Relaxed crystal structures

Cs2SbBr4 (I4/mmm), relaxed in r2SCAN+rVV10:
{"group": "I4/mmm", "cell": {"a": 5.815, "c": 17.458}, "sites": [["Cs", "4e", 0, 0, 0.3655], ["Sb", "2a", 0, 0, 0], ["Br", "4c", 0, 0.5, 0], ["Br", "4e", 0, 0, 0.1626]]}

SbBr2 (I4/mcm), relaxed in r2SCAN+rVV10:
{"group": "I4/mcm", "cell": {"a": 7.49, "c": 6.523}, "sites": [["Sb", "4c", 0, 0, 0], ["Br", "8h", 0.1666, 0.6666, 0]]}

ZnSbBr4 (P-42c), relaxed in r2SCAN+rVV10:
{"group": "P-42c", "cell": {"a": 7.609, "c": 6.477}, "sites": [["Sb", "2e", 0, 0, 0], ["Zn", "2b", 0.5, 0, 0.25], ["Br", "8n", 0.3278, 0.1728, 0.0112]]}

BeSbBr4 (P-42c), relaxed in r2SCAN+rVV10:
{"group": "P-42c", "cell": {"a": 7.422, "c": 6.37}, "sites": [["Sb", "2e", 0, 0, 0], ["Be", "2b", 0.5, 0, 0.25], ["Br", "8n", 0.3396, 0.1695, 0.0383]]}

Na2SbBr4 (I4/mmm), relaxed in r2SCAN+rVV10:
{"group": "I4/mmm", "cell": {"a": 5.959, "c": 11.618}, "sites": [["Na", "4d", 0, 0.5, 0.25], ["Sb", "2a", 0, 0, 0], ["Br", "4c", 0, 0.5, 0], ["Br", "4e", 0, 0, 0.2457]]}

Li2SbBr4 (I4/mmm), relaxed in r2SCAN+rVV10:
{"group": "I4/mmm", "cell": {"a": 5.846, "c": 10.803}, "sites": [["Li", "4d", 0, 0.5, 0.25], ["Sb", "2a", 0, 0, 0], ["Br", "4c", 0, 0.5, 0], ["Br", "4e", 0, 0, 0.261]]}

Li2SbBr4 (I4/mmm), relaxed in PBE:
{"group": "I4/mmm", "cell": {"a": 5.927, "c": 11.036}, "sites": [["Li", "4d", 0, 0.5, 0.25], ["Sb", "2a", 0, 0, 0], ["Br", "4c", 0, 0.5, 0], ["Br", "4e", 0, 0, 0.2572]]}

NaLiSbBr4 (I-4m2), relaxed in r2SCAN+rVV10:
{"group": "I-4m2", "cell": {"a": 5.908, "c": 11.161}, "sites": [["Li", "2c", 0, 0.5, 0.25], ["Na", "2d", 0, 0.5, 0.75], ["Sb", "2a", 0, 0, 0], ["Br", "4f", 0, 0.5, 0.0113], ["Br", "4e", 0, 0, 0.2543]]}

Na2SbBr4 (I4/mmm), relaxed in PBE:
{"group": "I4/mmm", "cell": {"a": 6.06, "c": 12.025}, "sites": [["Na", "4d", 0, 0.5, 0.25], ["Sb", "2a", 0, 0, 0], ["Br", "4c", 0, 0.5, 0], ["Br", "4e", 0, 0, 0.2387]]}
